Relaxed structures from a DFT study of C on S's site beside C on S's site in the same plane in free-standing monolayer 2H-MoS2

They can include metastable forms and reference structures, such as a clean host or a free molecule. Learned potentials proposed many of the starting structures, and made any amorphous part.

A slab (C2Mo36S70, charge -2, net moment 2 μB), relaxed in HSE06:
108
Lattice="18.902 0 0 -9.451 16.3696 0 0 0 19" pbc="T T F"
S 0.025 1.805 7.818
S -1.575 4.574 7.819
S 3.185 1.805 8.003
S 15.718 1.799 7.968
S 14.154 4.54 8.007
S 1.595 4.559 7.97
S -3.153 7.303 8.01
S 0.005 7.312 8.003
S -7.853 15.444 8.01
S 7.859 15.445 8.008
S 6.313 1.816 8.073
S 9.449 1.816 8.087
S 12.585 1.809 8.054
S 4.732 4.548 8.062
S 7.875 4.545 8.092
S 11.018 4.542 8.076
S 3.155 7.28 8.061
S 6.3 7.275 8.092
S 9.447 7.273 8.093
S 12.595 7.277 8.065
S -4.725 10.012 8.067
S -1.573 10.025 8.056
S 1.578 10.015 8.073
S 4.724 10.004 8.091
S 7.872 10.001 8.092
S 11.026 10.003 8.083
S -6.293 12.727 8.067
S -3.143 12.736 8.076
S 0.003 12.738 8.084
S 3.146 12.731 8.087
S 6.292 12.727 8.076
S 9.45 12.726 8.065
S -4.705 15.451 8.056
S -1.568 15.459 8.084
S 1.569 15.456 8.083
S 4.709 15.45 8.054
Mo -1.534 2.751 9.413
Mo -0.002 0.065 9.494
Mo 1.526 2.699 9.479
Mo -3.096 5.422 9.493
Mo -0.05 5.427 9.48
Mo 3.152 0.002 9.571
Mo 6.3 -0.001 9.621
Mo 9.452 -0.001 9.635
Mo 12.605 0.001 9.615
Mo 15.755 0.016 9.56
Mo 4.716 2.724 9.595
Mo 7.873 2.725 9.634
Mo 11.033 2.725 9.623
Mo 14.192 2.724 9.56
Mo 3.131 5.445 9.581
Mo 6.292 5.451 9.631
Mo 9.454 5.452 9.636
Mo 12.614 5.45 9.597
Mo -4.717 8.179 9.594
Mo -1.573 8.184 9.571
Mo 1.567 8.178 9.595
Mo 4.717 8.18 9.631
Mo 7.874 8.183 9.641
Mo 11.031 8.183 9.628
Mo -6.296 10.915 9.622
Mo -3.147 10.913 9.616
Mo -0.001 10.913 9.621
Mo 3.146 10.912 9.634
Mo 6.298 10.918 9.636
Mo 9.452 10.918 9.628
Mo -4.723 13.644 9.616
Mo -1.574 13.642 9.631
Mo 1.575 13.642 9.635
Mo 4.726 13.649 9.623
Mo -7.875 13.651 9.594
Mo 7.877 13.655 9.596
C -0.024 1.851 10.469
C -1.56 4.509 10.468
S 3.072 1.829 11.1
S 12.644 1.83 11.148
S 15.85 1.876 11.079
S 1.474 4.488 11.071
S 14.26 4.54 11.101
S -3.115 7.208 11.102
S -0.03 7.202 11.1
S -7.916 15.524 11.102
S 4.757 15.491 11.148
S 7.911 15.536 11.101
S 6.275 1.819 11.166
S 9.458 1.821 11.179
S 4.683 4.533 11.151
S 7.87 4.543 11.181
S 11.056 4.545 11.167
S 3.117 7.245 11.151
S 6.288 7.268 11.182
S 9.459 7.273 11.182
S 12.628 7.261 11.152
S -4.715 9.987 11.16
S -1.576 9.977 11.151
S 1.562 9.981 11.166
S 4.719 10 11.181
S 7.878 10.012 11.181
S 11.033 10.007 11.173
S -6.309 12.749 11.16
S -3.155 12.729 11.169
S -0.002 12.726 11.178
S 3.156 12.737 11.178
S 6.313 12.758 11.167
S 9.453 12.762 11.152
S -4.749 15.473 11.151
S -1.581 15.462 11.178
S 1.587 15.466 11.177

A slab (C2Mo36S70, charge -2), relaxed in HSE06:
108
Lattice="18.902 0 0 -9.451 16.3696 0 0 0 19" pbc="T T F"
S 0.034 1.801 7.811
S -1.574 4.585 7.813
S 3.185 1.807 8.013
S 15.715 1.797 8.014
S 14.171 4.531 8.038
S 1.583 4.552 7.997
S -3.148 7.295 8.033
S 0.008 7.312 8.014
S -7.858 15.452 8.033
S 7.86 15.464 8.039
S 6.314 1.814 8.077
S 9.448 1.816 8.095
S 12.579 1.805 8.071
S 4.734 4.547 8.068
S 7.878 4.546 8.096
S 11.024 4.543 8.088
S 3.154 7.283 8.069
S 6.302 7.276 8.096
S 9.449 7.273 8.099
S 12.6 7.274 8.076
S -4.723 10.011 8.077
S -1.571 10.023 8.065
S 1.578 10.018 8.078
S 4.726 10.006 8.097
S 7.873 10.003 8.099
S 11.027 10.004 8.092
S -6.293 12.73 8.076
S -3.144 12.735 8.085
S 0.002 12.738 8.091
S 3.146 12.73 8.095
S 6.296 12.732 8.088
S 9.45 12.73 8.075
S 4.703 15.447 8.071
S -4.707 15.454 8.064
S -1.569 15.458 8.091
S 1.566 15.455 8.093
Mo 0.004 0.101 9.52
Mo 1.522 2.688 9.497
Mo -1.512 2.764 9.471
Mo -3.063 5.41 9.52
Mo -0.06 5.431 9.497
Mo 3.156 0.007 9.582
Mo 15.743 0.005 9.588
Mo 4.723 2.727 9.602
Mo 7.873 2.724 9.64
Mo 11.028 2.724 9.635
Mo 14.177 2.718 9.588
Mo 3.133 5.446 9.585
Mo 6.294 5.452 9.635
Mo 9.456 5.452 9.643
Mo 12.619 5.451 9.613
Mo -4.721 8.183 9.607
Mo -1.566 8.186 9.583
Mo 1.573 8.184 9.603
Mo 4.719 8.181 9.635
Mo 7.875 8.184 9.646
Mo 11.032 8.182 9.636
Mo -6.293 10.917 9.631
Mo -3.146 10.913 9.626
Mo -0.001 10.914 9.629
Mo 3.146 10.912 9.64
Mo 6.299 10.919 9.643
Mo 9.452 10.919 9.635
Mo -7.876 13.645 9.605
Mo -4.724 13.646 9.625
Mo -1.574 13.642 9.639
Mo 1.573 13.64 9.643
Mo 4.723 13.645 9.635
Mo 7.881 13.658 9.612
Mo -3.15 16.368 9.628
Mo -0.002 16.368 9.643
Mo 3.146 16.367 9.629
C -0.026 1.856 10.48
C -1.556 4.504 10.477
S 3.082 1.836 11.113
S 15.831 1.864 11.076
S 1.475 4.489 11.091
S 14.258 4.529 11.127
S -3.113 7.216 11.114
S -0.019 7.207 11.114
S -7.909 15.522 11.113
S 7.901 15.539 11.126
S 6.277 1.818 11.174
S 9.452 1.82 11.188
S 12.624 1.823 11.167
S 4.687 4.534 11.154
S 7.87 4.544 11.186
S 11.054 4.546 11.178
S 3.12 7.248 11.155
S 6.289 7.269 11.186
S 9.459 7.274 11.189
S 12.629 7.265 11.165
S -4.714 9.99 11.171
S -1.573 9.978 11.162
S 1.564 9.984 11.175
S 4.72 9.999 11.187
S 7.878 10.011 11.188
S 11.034 10.008 11.179
S -6.307 12.749 11.17
S -3.155 12.73 11.178
S -0.003 12.725 11.186
S 3.152 12.732 11.188
S 6.314 12.756 11.178
S 9.456 12.761 11.164
S -4.747 15.475 11.161
S -1.583 15.461 11.186
S 1.578 15.462 11.188
S 4.741 15.478 11.168

A slab (C2Mo36S70, charge +2), relaxed in HSE06:
108
Lattice="18.902 0 0 -9.451 16.3696 0 0 0 19" pbc="T T F"
S -0.004 1.789 7.901
S 3.228 1.801 7.92
S 15.679 1.776 7.875
S -1.603 4.559 7.906
S 1.665 4.598 7.865
S 14.09 4.551 7.923
S 0.025 7.354 7.916
S 7.836 15.384 7.924
S 6.329 1.816 8.003
S 9.445 1.817 8.013
S 12.566 1.815 7.986
S 4.775 4.562 7.983
S 7.887 4.551 8.018
S 10.994 4.554 8.011
S -3.191 7.312 7.959
S 3.189 7.311 7.982
S 6.322 7.286 8.02
S 9.45 7.282 8.031
S 12.578 7.289 8.016
S -4.739 10.015 8.021
S -1.581 10.021 8.003
S 1.588 10.031 8.001
S 4.736 10.012 8.017
S 7.882 9.999 8.031
S 11.025 10.003 8.034
S -6.297 12.715 8.022
S -3.154 12.73 8.022
S -0.003 12.736 8.015
S 3.146 12.728 8.013
S 6.291 12.701 8.011
S 9.452 12.705 8.016
S -7.863 15.407 7.961
S -4.714 15.447 8.004
S 4.704 15.432 7.986
S -1.574 15.456 8.016
S 1.564 15.454 8.009
Mo 17.214 2.661 9.404
Mo 1.654 2.777 9.407
Mo 0.086 5.505 9.403
Mo 15.657 5.455 9.445
Mo 9.403 16.291 9.447
Mo 3.146 0.011 9.521
Mo 12.6 -0.001 9.544
Mo 4.736 2.73 9.525
Mo 14.176 2.744 9.491
Mo 3.183 5.475 9.503
Mo 12.581 5.455 9.546
Mo -1.567 8.174 9.518
Mo 1.584 8.195 9.523
Mo 7.866 13.625 9.546
Mo 6.314 16.359 9.492
Mo 6.3 0.002 9.558
Mo 9.45 0 9.565
Mo 7.88 2.731 9.567
Mo 11.019 2.732 9.556
Mo 6.314 5.46 9.562
Mo 9.446 5.46 9.577
Mo -4.727 8.188 9.555
Mo 4.736 8.194 9.561
Mo 7.881 8.188 9.582
Mo 11.023 8.186 9.581
Mo -3.155 10.908 9.567
Mo 0.002 10.912 9.557
Mo 3.155 10.916 9.565
Mo 6.302 10.907 9.576
Mo 9.451 10.91 9.581
Mo 12.6 10.912 9.583
Mo -7.874 13.638 9.556
Mo -4.732 13.64 9.568
Mo -1.577 13.64 9.569
Mo 1.575 13.64 9.564
Mo 4.725 13.634 9.555
C 0.063 1.836 10.078
C -1.525 4.592 10.065
S 3.114 1.84 11.049
S 15.796 1.843 11.042
S 1.557 4.538 11.016
S 0.002 7.235 11.047
S 6.289 1.825 11.103
S 9.455 1.819 11.114
S 12.626 1.829 11.076
S 7.873 4.546 11.123
S 11.026 4.543 11.114
S 14.197 4.538 11.069
S 4.719 4.55 11.084
S -3.131 7.22 11.057
S 3.15 7.269 11.082
S 6.299 7.274 11.12
S 9.452 7.275 11.134
S 12.606 7.265 11.112
S -4.72 9.993 11.122
S -1.57 9.976 11.093
S 1.575 9.991 11.102
S 4.723 10.002 11.122
S 7.876 10.004 11.134
S 11.027 10.004 11.135
S -6.307 12.741 11.123
S -3.153 12.729 11.118
S 0 12.726 11.114
S 3.152 12.735 11.114
S 6.297 12.734 11.113
S 9.445 12.74 11.113
S -7.914 15.503 11.059
S -4.747 15.477 11.095
S -1.579 15.462 11.114
S 1.583 15.465 11.107
S 4.746 15.475 11.077
S 7.878 15.481 11.069

A slab (C2Mo36S70, charge +1, net moment 1 μB), relaxed in HSE06:
108
Lattice="18.902 0 0 -9.451 16.3696 0 0 0 19" pbc="T T F"
S 0.018 1.789 7.86
S 3.219 1.801 7.942
S 15.681 1.778 7.902
S 14.109 4.543 7.947
S -1.592 4.577 7.861
S 1.643 4.586 7.899
S 0.019 7.343 7.942
S 7.838 15.404 7.946
S 6.325 1.817 8.019
S 9.445 1.817 8.031
S 12.568 1.809 8.004
S 7.882 4.549 8.035
S 11.001 4.548 8.024
S 4.758 4.556 8.005
S -3.179 7.325 7.963
S 3.175 7.299 8.005
S 6.311 7.281 8.036
S 9.447 7.278 8.041
S 12.584 7.284 8.022
S -4.736 10.018 8.024
S -1.577 10.028 8.01
S 1.585 10.026 8.019
S 4.73 10.007 8.035
S 7.876 9.999 8.041
S 11.023 10.002 8.038
S -6.293 12.716 8.024
S -3.148 12.733 8.028
S 0 12.738 8.029
S 3.146 12.728 8.031
S 6.289 12.709 8.023
S 9.45 12.712 8.021
S -7.847 15.41 7.962
S -4.705 15.446 8.01
S 4.7 15.436 8.003
S -1.57 15.457 8.029
S 1.565 15.454 8.027
Mo 17.276 2.698 9.384
Mo 1.618 2.752 9.425
Mo 0.042 5.481 9.426
Mo 15.704 5.465 9.448
Mo 9.435 16.324 9.448
Mo 3.153 0.002 9.527
Mo 15.752 -0.001 9.509
Mo 4.73 2.724 9.542
Mo 14.177 2.729 9.509
Mo 3.162 5.463 9.525
Mo -1.572 8.186 9.527
Mo 1.574 8.19 9.542
Mo 6.302 0 9.57
Mo 9.45 0 9.581
Mo 7.877 2.729 9.582
Mo 11.022 2.73 9.572
Mo 6.305 5.457 9.578
Mo 9.448 5.458 9.587
Mo 12.591 5.451 9.552
Mo -4.724 8.19 9.556
Mo 4.728 8.188 9.578
Mo 7.877 8.185 9.592
Mo 11.025 8.185 9.585
Mo -6.302 10.912 9.584
Mo -3.153 10.912 9.572
Mo 0.001 10.914 9.57
Mo 3.152 10.914 9.582
Mo 6.3 10.91 9.587
Mo 9.45 10.912 9.585
Mo -7.87 13.64 9.555
Mo -4.727 13.639 9.572
Mo -1.576 13.641 9.58
Mo 1.575 13.641 9.581
Mo 4.725 13.637 9.571
Mo 7.866 13.636 9.552
Mo 3.148 16.368 9.562
C 0.039 1.821 10.172
C -1.554 4.579 10.171
S 15.815 1.855 11.036
S 1.532 4.522 11.029
S 3.105 1.828 11.057
S 6.286 1.821 11.116
S 9.455 1.819 11.129
S 12.626 1.827 11.096
S 4.707 4.542 11.1
S 7.872 4.546 11.134
S 11.035 4.545 11.123
S 14.215 4.539 11.064
S -3.129 7.231 11.063
S -0.015 7.231 11.058
S 3.137 7.262 11.1
S 6.295 7.272 11.133
S 9.454 7.275 11.14
S 12.613 7.265 11.114
S -4.721 9.995 11.124
S -1.574 9.983 11.104
S 1.57 9.99 11.117
S 4.723 10.001 11.134
S 7.877 10.007 11.139
S 11.028 10.005 11.136
S -6.306 12.741 11.123
S -3.154 12.73 11.125
S -0.001 12.727 11.127
S 3.153 12.735 11.129
S 6.303 12.741 11.123
S 9.448 12.748 11.113
S -7.903 15.5 11.063
S -4.743 15.471 11.104
S -1.58 15.461 11.127
S 1.582 15.464 11.125
S 4.745 15.477 11.095
S 7.888 15.497 11.064

A slab (C2Mo36S70), relaxed in HSE06:
108
Lattice="18.902 0 0 -9.451 16.3696 0 0 0 19" pbc="T T F"
S 0.03 1.79 7.839
S -1.584 4.587 7.839
S 15.682 1.778 7.936
S 1.63 4.579 7.922
S 3.211 1.801 7.968
S 6.324 1.816 8.044
S 12.568 1.805 8.03
S 14.128 4.538 7.979
S 4.747 4.552 8.034
S -3.169 7.331 7.975
S 0.016 7.337 7.967
S 3.165 7.291 8.034
S 12.589 7.279 8.042
S -4.732 10.019 8.041
S -1.573 10.034 8.026
S 1.585 10.025 8.044
S -6.29 12.718 8.041
S -3.143 12.736 8.046
S 9.448 12.719 8.042
S -7.837 15.416 7.976
S -4.698 15.446 8.027
S 4.697 15.438 8.03
S 7.844 15.422 7.98
S 9.446 1.817 8.06
S 7.878 4.549 8.065
S 11.007 4.545 8.051
S 6.305 7.278 8.065
S 9.446 7.275 8.067
S 4.728 10.004 8.064
S 7.873 9.999 8.067
S 11.022 10.001 8.058
S 0.004 12.74 8.054
S 3.146 12.728 8.06
S 6.289 12.716 8.051
S -1.566 15.459 8.054
S 1.565 15.454 8.055
Mo 1.584 2.738 9.44
Mo 17.323 2.725 9.388
Mo 0.013 5.459 9.439
Mo 15.743 0.006 9.535
Mo 14.178 2.717 9.535
Mo -3.151 5.467 9.462
Mo -1.576 8.191 9.54
Mo -9.442 16.363 9.463
Mo -6.296 16.366 9.541
Mo 6.304 0 9.593
Mo 9.451 -0.001 9.608
Mo 4.727 2.72 9.565
Mo 7.876 2.727 9.609
Mo 11.025 2.727 9.599
Mo 12.604 5.446 9.573
Mo 3.141 5.451 9.551
Mo 6.298 5.455 9.606
Mo 9.451 5.455 9.613
Mo -4.718 8.19 9.569
Mo 1.569 8.19 9.565
Mo 4.723 8.182 9.606
Mo 7.875 8.184 9.618
Mo 11.028 8.184 9.605
Mo -6.3 10.913 9.599
Mo -3.15 10.916 9.589
Mo 0.001 10.916 9.592
Mo 3.15 10.913 9.609
Mo 6.3 10.913 9.613
Mo 9.451 10.914 9.605
Mo -7.868 13.644 9.569
Mo -4.722 13.64 9.589
Mo -1.574 13.642 9.603
Mo 1.575 13.642 9.608
Mo 4.724 13.64 9.599
Mo 7.869 13.648 9.573
Mo 3.147 16.367 9.59
C -0.004 1.831 10.258
C -1.566 4.536 10.257
S 15.82 1.858 11.043
S 1.5 4.504 11.044
S 3.09 1.824 11.066
S 6.282 1.818 11.141
S 12.628 1.826 11.124
S 4.694 4.535 11.124
S 11.045 4.545 11.146
S 14.238 4.538 11.075
S -3.121 7.234 11.077
S -0.026 7.22 11.066
S 3.124 7.254 11.124
S 12.624 7.264 11.13
S -4.717 9.995 11.137
S -1.575 9.983 11.122
S 1.565 9.988 11.14
S -6.304 12.743 11.137
S -3.153 12.73 11.144
S 6.309 12.749 11.146
S 9.453 12.756 11.13
S -7.897 15.505 11.078
S -4.743 15.47 11.122
S 4.745 15.479 11.124
S 7.899 15.517 11.076
S 9.455 1.82 11.156
S 7.871 4.545 11.159
S 6.292 7.27 11.16
S 9.458 7.275 11.161
S 4.721 10 11.159
S 7.879 10.009 11.161
S 11.031 10.006 11.153
S -0.002 12.726 11.151
S 3.153 12.734 11.155
S -1.581 15.461 11.151
S 1.582 15.464 11.153

A slab (C2Mo36S70, charge -1, net moment 1 μB), relaxed in HSE06:
108
Lattice="18.902 0 0 -9.451 16.3696 0 0 0 19" pbc="T T F"
S 0.027 1.8 7.832
S -1.578 4.58 7.83
S 3.194 1.801 7.993
S 12.576 1.806 8.05
S 15.704 1.791 7.984
S 14.157 4.532 8.012
S 1.598 4.56 7.965
S -3.155 7.307 8.007
S 0.007 7.322 7.992
S 3.156 7.282 8.05
S -1.573 10.028 8.043
S -7.85 15.439 8.008
S -4.704 15.449 8.044
S 7.853 15.45 8.012
S 6.316 1.816 8.058
S 9.447 1.817 8.073
S 4.734 4.548 8.05
S 7.877 4.548 8.076
S 11.02 4.544 8.068
S 6.302 7.276 8.075
S 9.449 7.274 8.078
S 12.598 7.274 8.058
S -4.727 10.012 8.058
S 1.581 10.018 8.058
S 4.727 10.004 8.076
S 7.874 10.002 8.078
S 11.025 10.003 8.072
S -6.294 12.726 8.058
S -3.145 12.735 8.063
S 0.003 12.738 8.068
S 3.147 12.729 8.073
S 6.296 12.727 8.068
S 9.449 12.729 8.058
S 4.702 15.444 8.05
S -1.569 15.459 8.068
S 1.566 15.455 8.07
Mo -1.538 2.75 9.445
Mo 0.006 0.054 9.496
Mo 1.55 2.708 9.474
Mo -3.1 5.434 9.496
Mo -0.031 5.444 9.473
Mo 3.156 0 9.563
Mo 6.302 -0.001 9.607
Mo 9.45 -0.001 9.621
Mo 15.743 0.005 9.565
Mo 4.721 2.723 9.583
Mo 7.873 2.726 9.62
Mo 11.027 2.726 9.614
Mo 14.177 2.718 9.564
Mo 3.129 5.444 9.569
Mo 12.617 5.448 9.593
Mo 6.293 5.453 9.616
Mo 9.454 5.454 9.623
Mo -4.717 8.182 9.588
Mo -1.571 8.19 9.562
Mo 1.569 8.184 9.582
Mo 4.72 8.18 9.616
Mo 7.875 8.184 9.626
Mo 11.031 8.182 9.617
Mo -6.297 10.915 9.613
Mo -3.148 10.914 9.605
Mo 0 10.915 9.607
Mo 3.148 10.911 9.62
Mo 6.301 10.916 9.623
Mo 9.452 10.918 9.617
Mo -7.874 13.649 9.588
Mo -4.723 13.642 9.605
Mo -1.574 13.641 9.616
Mo 1.574 13.641 9.621
Mo 4.724 13.642 9.614
Mo 7.877 13.659 9.593
Mo 3.146 16.366 9.608
C -0.017 1.853 10.416
C -1.554 4.517 10.418
S 3.087 1.827 11.092
S 12.622 1.823 11.145
S 15.819 1.858 11.062
S 1.482 4.494 11.071
S 4.688 4.534 11.138
S 14.252 4.533 11.104
S -3.114 7.223 11.097
S -0.024 7.216 11.091
S 3.121 7.25 11.137
S 12.627 7.264 11.146
S -1.574 9.984 11.141
S 9.454 12.759 11.147
S -7.903 15.517 11.098
S -4.742 15.471 11.141
S 4.74 15.476 11.145
S 7.901 15.532 11.105
S 6.28 1.818 11.154
S 9.452 1.82 11.167
S 7.869 4.545 11.167
S 11.05 4.546 11.159
S 6.29 7.269 11.167
S 9.458 7.274 11.169
S -4.715 9.991 11.151
S 1.565 9.985 11.153
S 4.721 9.998 11.167
S 7.878 10.009 11.17
S 11.032 10.006 11.163
S -6.306 12.746 11.151
S -3.154 12.73 11.158
S -0.003 12.726 11.164
S 3.152 12.732 11.167
S 6.312 12.752 11.159
S -1.581 15.46 11.164
S 1.578 15.462 11.166

A slab (C2Mo36S70, charge +2), relaxed in r2SCAN+rVV10:
108
Lattice="19.0338 0 0 -9.5169 16.4837 0 0 0 19" pbc="T T F"
S 0.004 1.809 7.842
S -1.603 4.593 7.844
S 15.799 1.795 7.904
S 1.636 4.608 7.907
S 0.011 7.387 7.95
S 3.23 1.811 7.95
S 6.367 1.831 8.022
S 9.512 1.831 8.03
S 12.658 1.823 8
S 4.783 4.585 8.007
S 7.935 4.582 8.036
S 11.084 4.582 8.029
S 14.221 4.574 7.955
S 3.19 7.345 8.008
S 6.355 7.332 8.039
S 9.515 7.329 8.047
S 12.676 7.335 8.03
S -3.194 7.36 7.979
S -4.766 10.082 8.039
S -1.588 10.096 8.02
S 1.597 10.093 8.022
S 4.763 10.076 8.036
S 7.933 10.07 8.047
S -6.341 12.81 8.038
S -3.171 12.821 8.036
S 0.001 12.826 8.031
S 3.17 12.817 8.03
S 6.338 12.802 8.03
S 9.518 12.805 8.03
S -7.912 15.532 7.979
S 4.736 15.545 8
S 7.899 15.524 7.955
S -4.739 15.555 8.02
S -1.581 15.566 8.031
S 1.577 15.563 8.023
S 11.101 10.072 8.05
Mo 17.401 2.719 9.415
Mo 1.609 2.766 9.443
Mo 0.028 5.506 9.443
Mo 3.179 0.005 9.545
Mo 15.86 0.005 9.516
Mo 14.279 2.744 9.516
Mo 3.18 5.499 9.536
Mo 15.831 5.483 9.47
Mo -1.578 8.245 9.545
Mo 9.493 16.464 9.47
Mo 6.346 0.004 9.58
Mo 12.689 0 9.566
Mo 4.758 2.739 9.552
Mo 11.1 2.748 9.579
Mo 7.935 2.751 9.59
Mo 6.343 5.495 9.586
Mo 9.513 5.492 9.598
Mo 12.687 5.49 9.566
Mo -4.747 8.237 9.574
Mo 1.579 8.245 9.552
Mo 4.758 8.24 9.586
Mo 7.935 8.244 9.604
Mo 11.102 8.239 9.601
Mo -6.342 10.99 9.602
Mo -3.176 10.99 9.588
Mo 0.004 10.988 9.581
Mo 3.178 10.991 9.59
Mo 6.34 10.987 9.598
Mo 9.514 10.989 9.601
Mo -7.929 13.749 9.574
Mo -4.759 13.732 9.588
Mo -1.581 13.739 9.59
Mo 1.585 13.739 9.587
Mo 4.757 13.733 9.579
Mo 7.926 13.737 9.566
Mo 0.002 16.481 9.587
C 0.027 1.861 10.228
C -1.546 4.588 10.225
S 1.534 4.548 11.047
S 3.125 1.843 11.079
S 6.331 1.835 11.132
S 9.523 1.831 11.142
S 12.717 1.836 11.112
S 15.914 1.861 11.057
S 4.737 4.573 11.116
S 11.113 4.573 11.137
S 14.32 4.562 11.082
S -3.141 7.27 11.084
S -0.014 7.279 11.08
S 3.157 7.31 11.116
S 6.337 7.321 11.149
S 12.703 7.312 11.136
S -4.749 10.062 11.143
S -1.58 10.056 11.125
S 1.583 10.059 11.132
S -6.35 12.835 11.143
S -3.17 12.822 11.146
S 0.003 12.82 11.144
S 3.175 12.826 11.143
S 6.344 12.832 11.137
S 9.512 12.84 11.136
S -7.963 15.623 11.084
S -4.77 15.582 11.125
S -1.585 15.571 11.144
S 1.596 15.574 11.141
S 4.776 15.59 11.112
S 7.938 15.615 11.082
S 7.924 4.576 11.15
S 9.518 7.323 11.158
S 4.753 10.069 11.15
S 7.929 10.076 11.158
S 11.105 10.074 11.155

A slab (C2Mo36S70, charge +2), relaxed in rev-vdW-DF2:
108
Lattice="19.0201 0 0 -9.5101 16.4719 0 0 0 19" pbc="T T F"
S 0.004 1.811 7.829
S -1.6 4.589 7.832
S 3.225 1.807 7.943
S 15.79 1.795 7.896
S 1.629 4.601 7.903
S 14.214 4.574 7.944
S 0.008 7.381 7.942
S 7.898 15.514 7.945
S 6.36 1.829 8.009
S 9.504 1.831 8.015
S 12.651 1.823 7.988
S 4.777 4.582 7.996
S 7.93 4.579 8.021
S 11.076 4.58 8.017
S 3.187 7.337 7.996
S 6.349 7.326 8.025
S 9.508 7.325 8.032
S 12.668 7.331 8.018
S -3.19 7.351 7.97
S -4.762 10.074 8.025
S -1.587 10.088 8.006
S 1.594 10.084 8.008
S 4.76 10.069 8.021
S 7.928 10.063 8.032
S 11.094 10.066 8.036
S -6.336 12.802 8.025
S -3.17 12.811 8.021
S 0 12.817 8.016
S 3.168 12.807 8.015
S 6.335 12.792 8.016
S 9.512 12.796 8.017
S -7.909 15.524 7.97
S -4.737 15.544 8.006
S 4.734 15.535 7.988
S -1.58 15.555 8.016
S 1.575 15.551 8.009
Mo 17.391 2.719 9.422
Mo 3.175 0.004 9.548
Mo 15.853 0.005 9.517
Mo 14.271 2.746 9.517
Mo 1.604 2.759 9.453
Mo 0.023 5.502 9.453
Mo 3.172 5.492 9.54
Mo 15.826 5.475 9.477
Mo -1.579 8.238 9.548
Mo 9.486 16.46 9.476
Mo 6.341 0.002 9.58
Mo 9.511 0 9.585
Mo 12.678 -0.001 9.566
Mo 4.754 2.74 9.554
Mo 7.928 2.749 9.588
Mo 11.092 2.746 9.578
Mo 6.339 5.491 9.586
Mo 9.505 5.49 9.597
Mo 12.681 5.488 9.567
Mo -4.744 8.23 9.576
Mo 1.58 8.238 9.554
Mo 4.755 8.235 9.585
Mo 7.929 8.239 9.602
Mo 11.093 8.234 9.6
Mo -6.337 10.984 9.601
Mo -3.174 10.982 9.588
Mo 0.003 10.981 9.58
Mo 3.174 10.982 9.588
Mo 6.337 10.977 9.596
Mo 9.508 10.98 9.6
Mo -7.924 13.739 9.576
Mo -4.756 13.723 9.588
Mo -1.582 13.729 9.588
Mo 1.585 13.727 9.585
Mo 4.754 13.723 9.578
Mo 7.923 13.729 9.566
C 0.026 1.867 10.266
C -1.538 4.581 10.262
S 3.127 1.839 11.097
S 6.326 1.834 11.145
S 12.708 1.836 11.123
S 15.898 1.858 11.072
S 1.532 4.545 11.068
S 4.734 4.571 11.131
S 11.104 4.571 11.148
S 14.307 4.559 11.099
S -3.14 7.266 11.101
S -0.013 7.28 11.097
S 3.156 7.305 11.131
S 12.693 7.309 11.15
S -1.579 10.05 11.14
S 1.581 10.053 11.145
S 6.34 12.822 11.148
S 9.506 12.829 11.15
S -7.957 15.61 11.101
S -4.766 15.57 11.14
S 4.773 15.578 11.123
S 7.932 15.602 11.098
S 9.515 1.83 11.154
S 7.919 4.573 11.163
S 6.332 7.316 11.161
S 9.511 7.319 11.171
S -4.746 10.056 11.157
S 4.75 10.062 11.163
S 7.924 10.068 11.171
S 11.097 10.067 11.168
S -6.345 12.825 11.157
S -3.169 12.812 11.158
S 0.002 12.811 11.156
S 3.172 12.816 11.155
S -1.584 15.559 11.156
S 1.593 15.562 11.151
